Relaxed structures from a DFT study of an ordered monolayer of the thiol C18H38S (R-SH → RS* + H*, R = octadecyl, H* on a surface anion) on bare anatase TiO2(101)

They can include metastable forms, forms that only their symmetry keeps from distorting, and reference structures, such as a clean host or a free molecule. Many lattices were held, and may come from another functional. Learned potentials proposed many of the starting structures, and made any amorphous part.

A slab (36 C, 76 H, 32 O, 2 S and 16 Ti atoms), relaxed in rev-vdW-DF2 with the first 12 atoms held:
162
Lattice="1.8875 5.1237 0 -7.5501 0 0 0 0 54" pbc="T T F"
O -3.777 1.525 1
O -0.002 1.525 1
O -5.664 3.627 1.66
O -1.889 3.627 1.66
Ti -3.776 3.12 1.878
Ti -0.001 3.12 1.878
Ti -3.777 0.345 2.408
Ti -0.002 0.345 2.408
O -3.777 5.083 2.402
O -0.002 5.083 2.402
O -3.776 2.171 3.378
O -0.001 2.171 3.378
O -5.664 5.034 4.484
O -1.885 5.036 4.478
Ti -3.772 1.656 5.333
Ti 0.002 1.653 5.322
O -5.662 2.073 5.394
O -1.883 2.071 5.395
O -3.773 3.567 5.982
O 0.003 3.568 5.988
Ti -5.662 3.932 6.076
Ti -1.886 3.944 6.06
O -3.777 0.634 6.889
O 0.014 0.631 6.891
O -1.893 3.55 8.026
O -5.655 3.548 8.057
Ti -3.768 0.222 8.848
Ti 0.006 0.225 8.812
O -5.657 0.625 8.945
O -1.879 0.616 8.919
O 0.009 2.11 9.522
O -3.774 2.097 9.555
Ti -1.88 2.493 9.615
Ti -5.66 2.471 9.681
O -5.63 4.319 10.434
O -1.88 4.295 10.413
O -1.863 2.082 11.544
O -5.704 2.131 11.647
Ti -5.666 3.962 12.326
Ti -1.854 3.907 12.408
O 0.024 4.301 12.467
O -3.758 4.358 12.484
O -3.753 0.672 13.134
O 0.006 0.667 13.196
Ti -1.876 1.14 13.154
Ti -5.645 1.03 13.28
O -1.87 2.821 13.911
O -5.547 2.877 14.033
H -5.001 3.311 14.743
S -3.61 5.072 15.531
S -1.969 0.094 15.634
H -1.459 4.976 15.666
H -2.882 2.259 16.163
H -1.134 2.194 16.362
C -2.066 1.65 16.585
H -7.312 0.439 17.032
C -6.223 0.59 17.081
H 0.99 2.749 17.091
H -4.865 2.285 17.286
C -5.896 2.006 17.57
H -3.963 4.999 17.835
C -2.232 1.434 18.081
H -3.173 0.887 18.284
H -1.414 0.796 18.462
H -3.104 3.363 18.495
H -1.339 3.356 18.505
C -2.227 2.772 18.819
C -6.043 2.028 19.102
H 0.559 1.525 19.377
H -5.241 1.395 19.531
H -5.124 3.967 19.455
H 0.658 3.987 19.472
C -6.011 3.396 19.787
C -2.237 2.636 20.338
H -3.104 2.022 20.651
H -1.337 2.08 20.662
H -1.452 4.62 20.688
H -3.215 4.516 20.772
C -2.284 3.985 21.052
C -5.992 3.274 21.315
H 0.711 2.638 21.64
H -5.076 2.732 21.622
H -7.131 0.147 21.702
H -1.341 0.003 21.796
C 1.49 4.611 22.057
C -2.205 3.869 22.572
H -3.371 0.755 22.916
H -3.02 3.211 22.933
H -1.261 3.363 22.853
H -5.128 0.592 23.021
C -4.177 0.092 23.288
C 1.583 4.467 23.579
H -5.017 3.963 23.843
H 0.777 3.794 23.933
H 0.402 1.352 23.966
H -1.352 1.172 24.074
C -0.397 0.675 24.327
C -2.186 5.093 24.806
H -1.233 4.593 25.069
H -3.361 1.979 25.165
H -2.988 4.423 25.174
H -5.116 1.806 25.277
C -4.161 1.309 25.534
C -0.288 0.535 25.848
H -6.883 0.037 26.104
H 0.42 2.546 26.223
H 0.8 4.985 26.212
H -1.334 2.368 26.336
C -0.377 1.87 26.59
C -4.05 1.175 27.052
H -3.096 0.675 27.307
H -4.85 0.503 27.42
H -3.333 3.182 27.422
H -5.088 3.012 27.534
C -4.134 2.511 27.789
C -0.265 1.738 28.11
H -6.862 1.235 28.366
H -1.067 1.068 28.48
H 0.458 3.744 28.48
H -1.298 3.579 28.591
C -0.346 3.076 28.847
C -4.023 2.372 29.307
H -3.071 1.866 29.56
H -4.827 1.703 29.673
H -3.296 4.374 29.679
H -5.052 4.214 29.789
C -4.101 3.707 30.045
C -0.236 2.942 30.367
H 0.716 2.438 30.624
H -1.039 2.274 30.735
H 0.492 4.945 30.748
H -1.265 4.786 30.85
C -0.315 4.278 31.108
C -3.992 3.57 31.563
H -3.044 3.059 31.819
H -5.136 0.443 31.936
H -4.801 2.907 31.929
H -6.895 0.299 32.029
C -4.064 4.909 32.297
C -0.212 4.133 32.626
H 0.733 3.615 32.88
H -1.342 0.995 33.037
H -1.024 3.47 32.984
H -3.102 0.866 33.119
C -2.164 0.338 33.381
C -3.972 4.781 33.818
H -3.032 4.262 34.088
H -6.849 1.529 34.24
H -5.09 1.641 34.19
H -4.791 4.131 34.181
C -5.924 1.004 34.54
C -2.08 0.177 34.9
H -1.028 4.663 35.244
H 0.732 4.748 35.155
H -3.034 2.067 35.433
H -1.259 2.147 35.354
C -2.108 1.509 35.65
C -5.873 0.879 36.062
H -6.72 0.283 36.44
H -4.945 0.381 36.39
H -5.914 1.865 36.552
H -2.052 1.364 36.74

A slab (36 C, 76 H, 32 O, 2 S and 16 Ti atoms), relaxed in rev-vdW-DF2 with the first 12 atoms held:
162
Lattice="1.8875 5.1237 0 -7.5501 0 0 0 0 54" pbc="T T F"
O -3.777 1.525 1
O -0.002 1.525 1
O -5.664 3.627 1.66
O -1.889 3.627 1.66
Ti -3.776 3.12 1.878
Ti -0.001 3.12 1.878
Ti -3.777 0.345 2.408
Ti -0.002 0.345 2.408
O -3.777 5.083 2.402
O -0.002 5.083 2.402
O -3.776 2.171 3.378
O -0.001 2.171 3.378
O -5.663 5.032 4.476
O -1.886 5.034 4.468
Ti 0.002 1.647 5.338
Ti -3.776 1.66 5.338
O -5.664 2.065 5.393
O -1.887 2.065 5.392
O -3.775 3.563 5.973
O 0.001 3.565 5.977
Ti -1.885 3.947 6.028
Ti -5.665 3.941 6.053
O -3.781 0.615 6.885
O 0.002 0.612 6.892
O -5.661 3.514 8.03
O -1.889 3.522 8.006
Ti -3.781 0.192 8.857
Ti 0 0.171 8.862
O -5.666 0.569 8.937
O -1.889 0.574 8.915
O -3.778 2.066 9.513
O 0 2.068 9.513
Ti -1.885 2.471 9.547
Ti -5.669 2.462 9.616
O -5.674 4.236 10.437
O -1.891 4.233 10.419
O -1.885 1.989 11.504
O -5.662 1.984 11.571
Ti -1.897 3.828 12.443
Ti -5.671 3.804 12.467
O -3.785 4.222 12.477
O -0.008 4.194 12.476
Ti -1.892 1.047 13.018
O -3.762 0.535 13.234
Ti -5.678 1.022 13.154
O -0.027 0.543 13.26
O -1.924 2.655 13.909
O -5.676 2.698 13.959
H 0.304 3.185 15.466
H -2.855 4.158 15.506
S -5.617 0.066 15.683
H -4.675 2.209 16.082
H -3.427 0.936 16.161
C -4.44 1.214 16.492
S -0.4 3.284 16.624
H -1.069 0.192 17.188
H -5.722 3.869 17.359
C 0.827 4.276 17.559
C -4.576 1.178 18.008
H -5.615 1.44 18.282
H -3.738 3.153 18.321
H -4.41 0.144 18.366
H -2.56 1.846 18.455
C -3.6 2.125 18.709
C 0.532 4.244 19.054
H -0.507 4.573 19.247
H 0.6 3.203 19.424
H -0.472 1.052 19.457
H -5.008 4.824 19.606
C -0.383 0.012 19.83
C -3.785 2.119 20.226
H -4.829 2.401 20.469
H -3.659 1.085 20.605
H -2.955 4.082 20.601
H -1.781 2.766 20.729
C -2.826 3.045 20.97
C 1.287 5.116 21.343
H -1.643 0.286 21.572
H 0.245 1.945 21.729
H 1.399 4.078 21.716
H -6.143 0.619 21.857
C -7.185 0.907 22.098
C -3.025 3.019 22.485
H -4.071 3.295 22.722
H -2.895 1.982 22.852
H -2.202 4.981 22.877
H -1.027 3.667 23.005
C -2.073 3.943 23.242
C 0.169 0.885 23.613
H -0.876 1.163 23.853
H 0.993 2.849 23.994
H -5.363 4.973 23.984
H -5.38 1.537 24.124
C -6.425 1.813 24.364
C -2.274 3.912 24.756
H -3.321 4.185 24.994
H -3.343 0.751 25.149
H -2.142 2.874 25.121
H -0.277 4.564 25.276
C -1.324 4.837 25.514
C -6.623 1.789 25.88
H -0.119 2.062 26.118
H -6.49 0.753 26.249
H -5.808 3.755 26.27
H -4.626 2.447 26.396
C -5.672 2.718 26.635
C -1.524 4.806 27.028
H -2.571 5.076 27.266
H -2.598 1.648 27.42
H -1.39 3.768 27.393
H -1.416 0.34 27.547
C -2.463 0.61 27.785
C -5.871 2.687 28.151
H 0.632 2.957 28.39
H -5.736 1.649 28.516
H -5.056 4.652 28.546
H -3.875 3.344 28.671
C -4.922 3.614 28.91
C -2.664 0.578 29.299
H -3.711 0.848 29.538
H -1.85 2.543 29.693
H -0.642 4.664 29.664
H -0.668 1.235 29.818
C -1.715 1.505 30.057
C -5.122 3.581 30.425
H 1.382 3.855 30.664
H -6.189 0.42 30.824
H -4.991 2.543 30.789
H -3.124 4.232 30.947
C -4.17 4.505 31.186
C -1.914 1.472 31.572
H -2.96 1.745 31.811
H -1.783 0.433 31.935
H -1.09 3.433 31.963
H 0.085 2.118 32.089
C -0.96 2.395 32.329
C -4.37 4.469 32.702
H -5.416 4.743 32.94
H -5.439 1.307 33.101
H -4.24 3.43 33.063
H -2.372 5.121 33.219
C -5.305 0.268 33.462
C -1.159 2.366 33.844
H -2.202 2.646 34.083
H -1.033 1.328 34.211
H -0.332 4.323 34.237
H 0.841 3.008 34.352
C -0.2 3.286 34.6
C -5.494 0.236 34.98
H -6.542 0.494 35.228
H -3.457 4.325 35.347
H -4.709 2.212 35.36
H -3.503 0.926 35.459
C -4.547 1.179 35.723
C -0.4 3.242 36.114
H -1.422 3.551 36.388
H -0.25 2.221 36.503
H 0.305 3.907 36.639
C -4.714 1.14 37.242
H -5.737 1.426 37.537
H -4.524 0.129 37.637
H -4.017 1.83 37.743

A slab (36 C, 76 H, 32 O, 2 S and 16 Ti atoms), relaxed in rev-vdW-DF2 with the first 12 atoms held:
162
Lattice="1.8875 5.1237 0 -7.5501 0 0 0 0 54" pbc="T T F"
O -3.777 1.525 1
O -0.002 1.525 1
O -5.664 3.627 1.66
O -1.889 3.627 1.66
Ti -3.776 3.12 1.878
Ti -0.001 3.12 1.878
Ti -3.777 0.345 2.408
Ti -0.002 0.345 2.408
O -3.777 5.083 2.402
O -0.002 5.083 2.402
O -3.776 2.171 3.378
O -0.001 2.171 3.378
O -5.662 5.031 4.475
O -1.886 5.034 4.467
Ti 0.001 1.646 5.338
Ti -3.776 1.66 5.339
O -5.663 2.062 5.395
O -1.886 2.063 5.392
O -3.775 3.562 5.971
O 0.001 3.563 5.977
Ti -1.883 3.946 6.026
Ti -5.664 3.94 6.053
O -3.779 0.613 6.885
O 0.003 0.609 6.891
O -5.656 3.511 8.028
O -1.891 3.52 8.003
Ti -3.781 0.189 8.857
Ti 0.005 0.166 8.862
O -5.663 0.565 8.935
O -1.887 0.568 8.916
O -3.776 2.06 9.518
O 0.003 2.066 9.5
Ti -1.883 2.463 9.539
Ti -5.668 2.461 9.617
O -5.665 4.231 10.435
O -1.89 4.226 10.418
O -1.861 1.983 11.493
O -5.677 1.976 11.57
Ti -1.891 3.831 12.435
Ti -5.66 3.793 12.476
O -3.777 4.215 12.483
O 0.001 4.191 12.469
Ti -1.882 1.035 12.997
O -3.752 0.536 13.194
Ti -5.68 1.016 13.155
O -0.019 0.529 13.291
O -1.915 2.645 13.9
O -5.659 2.695 13.95
H -1.175 2.567 15.68
S -5.32 0.456 15.773
H -3.721 3.244 16.101
H -6.267 1.355 16.197
H -5.28 4.082 16.2
C -4.23 4.12 16.531
S -0.677 2.572 16.952
H -1.388 0.255 17.245
H -2.754 1.387 17.37
C -1.704 1.225 17.662
C -4.09 4.189 18.049
H -3.019 4.097 18.309
H -6.297 0.067 18.396
H -4.628 2.119 18.433
H -5.977 3.25 18.526
C -4.909 3.13 18.785
C -1.547 1.24 19.181
H -0.487 1.063 19.444
H -0.314 4.321 19.51
H -3.488 0.4 19.647
H -1.791 2.251 19.558
C -2.426 0.21 19.895
C -4.741 3.215 20.301
H -3.685 3.022 20.57
H -4.952 4.251 20.635
H -5.47 1.217 20.703
H 0.847 2.478 20.823
C -5.647 2.25 21.062
C -2.244 0.238 21.414
H -1.191 0.004 21.663
H -2.419 1.269 21.783
H -1.117 3.37 21.793
H -2.334 4.645 21.925
C -1.281 4.401 22.163
C -5.45 2.299 22.576
H -4.4 2.048 22.819
H -5.603 3.338 22.931
H -6.246 0.327 22.97
H 0.113 1.627 23.103
C -6.387 1.364 23.336
C -1.085 4.429 23.68
H -0.037 4.165 23.92
H -3.113 0.342 24.046
H -1.894 2.46 24.071
H -3.078 3.765 24.205
C -2.03 3.496 24.439
C -6.18 1.397 24.849
H -5.132 1.127 25.083
H -6.313 2.434 25.214
H -5.107 4.556 25.242
H -0.623 0.742 25.376
C -7.125 0.47 25.609
C -1.824 3.525 25.954
H -0.776 3.251 26.188
H -1.954 4.562 26.321
H -2.641 1.561 26.355
H -3.819 2.872 26.486
C -2.771 2.6 26.719
C -6.916 0.501 27.122
H -5.87 0.225 27.355
H 0.507 1.54 27.486
H -5.852 3.665 27.521
H 0.524 4.98 27.65
C 1.571 4.704 27.884
C -2.563 2.634 28.234
H -1.515 2.361 28.466
H -3.378 0.672 28.645
H -2.691 3.673 28.596
H -4.558 1.983 28.768
C -3.51 1.712 29.003
C -5.772 4.739 29.397
H -4.724 4.466 29.631
H -0.238 0.655 29.759
H 0.961 2.778 29.802
H -0.217 4.09 29.923
C 0.829 3.818 30.161
C -3.302 1.754 30.518
H -2.253 1.487 30.752
H -3.435 2.795 30.876
H -2.219 4.914 30.936
H -5.294 1.095 31.051
C -4.245 0.831 31.289
C 1.033 3.86 31.675
H -5.469 3.59 31.912
H 0.9 4.9 32.032
H 0.223 1.897 32.086
H -0.961 3.205 32.198
C 0.086 2.938 32.441
C -4.042 0.88 32.804
H -2.992 0.621 33.042
H -4.183 1.921 33.158
H -2.945 4.036 33.224
H -6.031 0.206 33.325
C -3.094 5.076 33.574
C 0.286 2.987 33.955
H -6.217 2.724 34.196
H 0.147 4.027 34.309
H -0.511 1.023 34.375
H -1.704 2.321 34.475
C -0.658 2.063 34.724
C -4.796 0.006 35.091
H -1.858 4.889 35.344
H -4.961 1.042 35.445
H -3.67 3.148 35.496
H -4.891 4.421 35.579
C -3.845 4.183 35.846
C -0.456 2.13 36.237
H 0.573 1.844 36.512
H -0.622 3.154 36.612
H -1.147 1.46 36.774
C -3.677 4.243 37.364
H -5.763 0.135 37.746
H -2.652 3.971 37.662
H -4.368 3.554 37.875

A slab (36 C, 76 H, 48 O, 2 S and 24 Ti atoms), relaxed in rev-vdW-DF2 with the first 18 atoms held:
186
Lattice="-9.4376 5.1237 0 -1.8875 -5.1237 0 0 0 54" pbc="T T F"
O -1.889 -3.598 1
O -7.552 1.525 1
O -3.777 1.525 1
O -7.552 -1.496 1.66
O -3.777 -1.496 1.66
O -9.44 3.627 1.66
Ti -5.664 -2.004 1.878
Ti -1.889 -2.004 1.878
Ti -7.551 3.12 1.878
Ti -1.89 -4.779 2.408
O -9.439 -0.04 2.402
O -5.664 -0.04 2.402
O -1.889 -0.04 2.402
Ti -7.552 0.345 2.408
Ti -3.777 0.345 2.408
O -5.664 -2.953 3.378
O -1.889 -2.953 3.378
O -7.552 2.171 3.378
O -7.55 -0.093 4.475
O -3.778 -0.092 4.478
O -9.438 5.035 4.466
Ti -1.892 -3.459 5.336
Ti -7.55 1.65 5.337
Ti -3.777 1.649 5.339
O -3.778 -3.058 5.395
O -9.438 2.067 5.39
O -5.664 2.063 5.396
O -5.664 -1.561 5.979
O -1.89 -1.559 5.974
O -7.55 3.564 5.975
Ti -9.435 3.948 6.024
Ti -7.55 -1.182 6.051
Ti -3.78 -1.18 6.055
O -1.892 -4.505 6.882
O -7.548 0.613 6.89
O -3.777 0.615 6.895
O -7.545 -1.606 8.031
O -3.784 -1.605 8.032
O -9.441 3.53 7.999
Ti -1.894 -4.918 8.848
Ti -7.546 0.179 8.859
Ti -3.779 0.179 8.868
O -9.437 0.582 8.911
O -5.663 0.577 8.936
O -1.893 0.576 8.933
O -5.667 -3.058 9.541
O -1.891 -3.048 9.504
O -7.549 2.075 9.505
Ti -9.432 2.477 9.535
Ti -3.782 -2.656 9.612
Ti -5.664 2.466 9.613
O -7.55 -0.878 10.434
O -3.784 -0.885 10.439
O -9.434 4.245 10.41
O -9.439 2.011 11.49
O -3.768 -3.128 11.567
O -5.687 2.003 11.575
Ti -9.435 3.853 12.421
Ti -7.547 -1.292 12.455
Ti -3.784 -1.302 12.467
O -9.438 -0.903 12.462
O -5.668 -0.885 12.487
O -1.89 -0.895 12.469
Ti -9.438 1.073 13.003
Ti -3.79 -4.086 13.139
O -1.865 -4.567 13.229
O -7.577 0.565 13.249
O -3.786 0.563 13.249
Ti -5.672 1.062 13.162
O -9.435 2.68 13.902
O -3.791 -2.426 13.955
O -5.644 2.73 13.966
H -6.2 -1.167 15.32
H -0.581 -0.804 15.38
S -1.775 -0.209 15.623
S -5.76 0.057 15.73
H -8.128 0.553 15.707
H -2.666 -3.151 15.992
H -7.084 2.746 16.185
C -7.342 0.619 16.476
C -3.112 -3.918 16.642
H -5.14 -3.188 16.595
C -7.225 2.041 17.025
H -9.36 2.401 17.207
C -4.354 -3.391 17.349
H -7.58 -0.09 17.286
H -2.362 -4.272 17.363
H -3.804 -1.31 17.464
H -10.107 -0.543 17.737
H -6.323 2.114 17.664
C -8.46 2.427 17.853
H -2.869 0.942 18.011
C -4.098 -2.122 18.151
H -6.212 -1.711 18.261
C -8.346 3.804 18.518
H -8.619 1.664 18.64
H -3.247 -2.273 18.842
H -1.03 -0.963 18.796
H -5.069 0.425 18.813
C -5.337 -1.711 18.941
H -7.42 3.837 19.127
H -1.678 -3.942 19.404
C -9.544 4.155 19.41
C -5.217 -0.342 19.598
H -5.556 -2.477 19.711
H -7.348 -0.046 19.825
C -1.853 -4.751 20.14
H -4.306 -0.311 20.229
H -9.684 3.351 20.158
H -6.246 2.166 20.272
C -6.432 0.018 20.447
H -2.089 0.737 20.37
H -10.385 0.348 20.776
C -3.067 -4.392 21.004
H -2.798 -2.242 20.962
C -6.343 1.406 21.072
H -6.559 -0.739 21.245
H -8.469 1.682 21.359
C -2.943 -3.041 21.715
H -5.412 1.477 21.67
H -1.341 -0.065 21.757
H -7.337 3.892 21.806
H -5.074 -2.752 21.98
C -7.538 1.744 21.957
H -2.028 -3.035 22.339
H -3.975 -0.539 22.433
C -4.151 -2.692 22.59
C -7.439 3.125 22.598
H -7.637 0.976 22.75
H -9.561 3.414 22.89
C -4.063 -1.304 23.229
H -6.507 3.184 23.195
H -4.264 -3.456 23.384
H -10.309 0.488 23.36
H -6.192 -1.06 23.544
C -8.631 3.463 23.489
H -3.129 -1.23 23.821
H -5.116 1.189 23.925
C -5.254 -0.965 24.127
C -10.411 -0.286 24.145
H -8.735 2.687 24.273
H -1.21 -0.016 24.452
H -9.477 -0.237 24.74
C -5.182 0.438 24.736
H -1.995 -2.924 24.888
H -5.328 -1.714 24.94
C -0.275 0.049 25.043
H -7.307 0.686 25.063
H -4.241 0.536 25.314
H -6.198 2.926 25.475
C -6.367 0.771 25.644
C -2.064 -3.691 25.684
H -0.364 -0.72 25.834
H -4.184 -3.456 26.046
H -10.554 1.504 26.253
C -6.286 2.163 26.272
H -3.087 -1.215 26.395
H -6.44 0.011 26.446
C -3.235 -3.361 26.609
H -8.409 2.462 26.565
H -5.354 2.241 26.867
H -9.149 -0.473 27.076
C -3.143 -1.96 27.212
C -7.48 2.497 27.167
H -3.287 -4.111 27.421
H -5.26 -1.719 27.595
H -2.191 -1.867 27.771
C -7.368 3.863 27.846
H -4.156 0.529 27.853
H -7.59 1.713 27.94
C -4.303 -1.605 28.141
H -9.489 4.137 28.155
H -8.324 -1.229 28.445
H -10.265 1.244 28.633
C -4.209 -0.183 28.697
C -8.558 4.195 28.749
H -4.342 -2.329 28.979
H -6.338 0.078 29.08
H -3.255 -0.07 29.246
C -10.337 0.452 29.397
H -8.648 3.42 29.532
C -5.377 0.186 29.609
H -1.773 -4.45 30.03
H -9.437 0.522 30.03
H -5.305 1.227 29.963
H -5.412 -0.469 30.495

A slab (36 C, 76 H, 48 O, 2 S and 24 Ti atoms), relaxed in rev-vdW-DF2 with the first 18 atoms held:
186
Lattice="-5.6626 -5.1237 0 5.6626 -5.1237 0 0 0 54" pbc="T T F"
O -0.002 -8.722 1
O -1.889 -3.598 1
O 1.886 -3.598 1
O -1.889 -6.62 1.66
O 1.886 -6.62 1.66
O -0.002 -1.496 1.66
Ti -0.001 -7.128 1.878
Ti -1.889 -2.004 1.878
Ti 1.886 -2.004 1.878
Ti -0.002 -9.903 2.408
O -3.777 -5.164 2.402
O -0.002 -5.164 2.402
O 3.773 -5.164 2.402
Ti -1.89 -4.779 2.408
Ti 1.885 -4.779 2.408
O -0.001 -8.077 3.378
O -1.889 -2.953 3.378
O 1.886 -2.953 3.378
O -1.892 -5.21 4.476
O 1.887 -5.207 4.472
O 0.001 -0.09 4.486
Ti 0.003 -8.611 5.332
Ti -1.889 -3.458 5.323
Ti 1.884 -3.453 5.337
O -1.887 -8.175 5.392
O 1.888 -8.175 5.395
O -0.004 -3.048 5.398
O -3.775 -6.679 5.983
O 0 -6.676 5.974
O 3.772 -6.678 5.983
Ti -1.88 -6.311 6.046
Ti 1.881 -6.292 6.035
Ti -0.004 -1.185 6.098
O -0.001 -9.616 6.898
O -1.88 -4.495 6.886
O 1.883 -4.489 6.887
O -1.89 -6.706 8.03
O 1.881 -6.69 8.012
O 0.004 -1.581 8.055
Ti -1.885 -4.882 8.806
Ti 0.006 -10.071 8.859
Ti 1.883 -4.885 8.856
O -3.774 -4.511 8.924
O 3.78 -4.508 8.929
O -0.002 -4.518 8.953
O -0.001 -8.143 9.527
O -1.888 -3.025 9.521
O 1.889 -3.028 9.546
Ti -1.873 -7.773 9.6
Ti 1.879 -7.735 9.555
Ti -0.005 -2.656 9.73
O -1.887 -5.956 10.41
O 1.916 -5.96 10.419
O -0.008 -0.834 10.452
O 1.864 -8.16 11.508
O -1.892 -8.166 11.607
O 0.004 -3.062 11.621
Ti -1.878 -6.24 12.309
Ti 1.877 -6.323 12.443
O 0.023 -5.913 12.449
O -3.774 -5.979 12.462
O 3.791 -5.901 12.496
Ti 0.028 -1.298 12.457
Ti -3.788 -3.979 13.019
O -1.924 -4.478 13.143
Ti 3.813 -4.058 13.144
O 0.035 -9.626 13.249
O 1.922 -4.5 13.329
Ti 0.035 -4.066 13.408
O 1.894 -7.492 13.904
O -1.822 -7.367 13.968
O -0.007 -2.326 14.012
H -1.372 -6.869 14.72
H 4.628 -6.015 15.447
H -1.967 -3.363 15.39
S -0.314 -5.134 15.573
S 4.394 -4.699 15.708
C -1.518 -3.913 16.231
H 2.233 -5.516 16.435
H 1.932 -3.072 16.432
H -3.236 -5.213 16.536
H 1.672 -7.967 16.748
H -0.929 -3.181 16.809
C 3.015 -4.89 16.889
C -2.627 -4.485 17.108
C 2.444 -3.534 17.298
H -2.406 -7.97 17.601
C -3.501 -3.332 17.613
H 3.429 -5.411 17.768
H -2.191 -5.041 17.959
H 2.824 -7.689 18.062
H 0.698 -4.474 18.14
H 0.277 -1.947 18.062
H 0.403 -9.572 18.215
H -0.17 -7.125 18.267
C 1.455 -3.729 18.452
C 1.104 -8.832 18.646
C 0.747 -2.459 18.925
C 0.33 -7.606 19.132
H 1.99 -4.181 19.31
H 1.484 -1.742 19.333
H 1.048 -6.854 19.518
H -4.073 -4.204 19.51
H 4.085 -6.171 19.64
H -1.03 -3.511 19.569
H -1.425 -8.661 19.839
H -1.96 -6.197 19.867
C -0.315 -2.772 19.983
C -0.696 -7.918 20.218
C -1.089 -1.558 20.494
C -1.445 -6.684 20.719
H 0.171 -3.278 20.841
H -0.385 -0.818 20.921
H -0.186 -8.406 21.072
H -0.718 -5.939 21.097
H -2.843 -2.669 21.111
H 2.203 -5.356 21.189
H 2.483 -2.638 21.436
C 3.514 -7.042 21.537
H -3.75 -5.299 21.45
C -2.465 -7.003 21.811
C 2.716 -5.84 22.043
C -3.24 -5.783 22.307
H 3.413 -5.079 22.447
H -1.656 -2.417 22.396
H -1.945 -7.479 22.666
H 0.984 -6.958 22.709
H -2.531 -5.028 22.701
H 0.369 -4.512 22.76
H 0.088 -9.561 23.02
H 0.691 -1.765 22.986
C 1.682 -6.197 23.111
C -4.272 -6.127 23.38
C 0.888 -4.991 23.614
C -5.065 -4.92 23.878
H 2.194 -6.68 23.968
H 1.589 -4.228 24.006
H -3.758 -6.605 24.238
H -0.839 -6.102 24.304
H -4.368 -4.159 24.28
H -1.448 -3.651 24.338
H 4.526 -6.035 24.54
H 3.915 -3.591 24.597
C -0.138 -5.338 24.694
C 5.225 -5.276 24.944
C -0.929 -4.129 25.194
C 4.433 -4.072 25.45
H 0.381 -5.814 25.55
H -0.228 -3.366 25.584
H -0.529 -8.434 25.844
H 0.074 -0.639 25.798
H 2.395 -7.915 25.924
H -2.654 -5.242 25.881
H 2.704 -5.183 26.137
H 2.086 -2.751 26.155
C -1.954 -4.478 26.272
C 3.406 -4.42 26.528
C -2.75 -3.273 26.777
C 2.617 -3.205 27.015
H -1.434 -4.954 27.127
H -2.053 -2.511 27.176
H -2.34 -7.554 27.374
H 3.921 -4.896 27.387
H -4.481 -4.386 27.44
H 0.587 -7.056 27.53
H 0.299 -1.856 27.688
H 0.906 -4.301 27.765
C -3.778 -3.636 27.849
C 1.606 -3.519 28.118
C 1.097 -7.56 28.375
C 0.812 -2.29 28.567
H -3.264 -4.133 28.695
H 1.799 -6.813 28.794
H 1.515 -1.514 28.921
H -0.635 -8.684 29.012
H 2.134 -3.955 28.989
H -1.271 -6.232 29.124
H -0.941 -3.351 29.321
C 0.06 -7.934 29.435
C -0.215 -2.592 29.657
C -0.732 -6.731 29.948
H -0.779 -1.69 29.942
H 0.568 -8.433 30.281
H -0.064 -5.981 30.404
H 0.274 -2.982 30.566
H -1.476 -7.024 30.704
